Relaxed structures: P63/mmc Mg(0001) on P-3m1 Ta2C(0001)

1 cell of Mg(0001) on 1 of Ta2C(0001), with [2-1-10] along [11-20]; the film is strained by −1.2% and −1.2% in the plane and +0.7% along its normal. The learned potential PET-MAD placed the film on the substrate, for up to three pairs of terminations. DFT then relaxed up to 6 Å on each side of the interface, with the rest of the substrate held and the rest of the film rigid, and the same atoms of each slab alone.

The interface (C3Mg5Ta6), relaxed in r2SCAN+rVV10:
14
Lattice="3.1026 0 0 -1.5513 2.6869 0 0 0 38.4" pbc="T T F"
Ta 1.552 0.9 6.617
C 0.005 0.004 7.884
Ta 0.005 1.795 9.13
Ta 1.551 0.896 11.545
C 0 0 12.797
Ta 0 1.791 14.05
Ta 1.575 0.879 16.502
C -1.538 2.675 17.747
Ta 0.009 1.781 18.985
Mg 1.569 0.878 21.422
Mg 0.002 1.779 23.991
Mg 1.544 0.886 26.551
Mg -0.006 1.78 29.162
Mg 1.544 0.886 31.794

The strained slab of P63/mmc Mg(0001) alone (Mg5), relaxed in r2SCAN+rVV10:
5
Lattice="3.1026 0 0 -1.5513 2.6869 0 0 0 24" pbc="T T F"
Mg 1.541 0.875 6.756
Mg -0.009 1.771 9.389
Mg 1.541 0.874 12.001
Mg -0.009 1.768 14.612
Mg 1.542 0.874 17.244
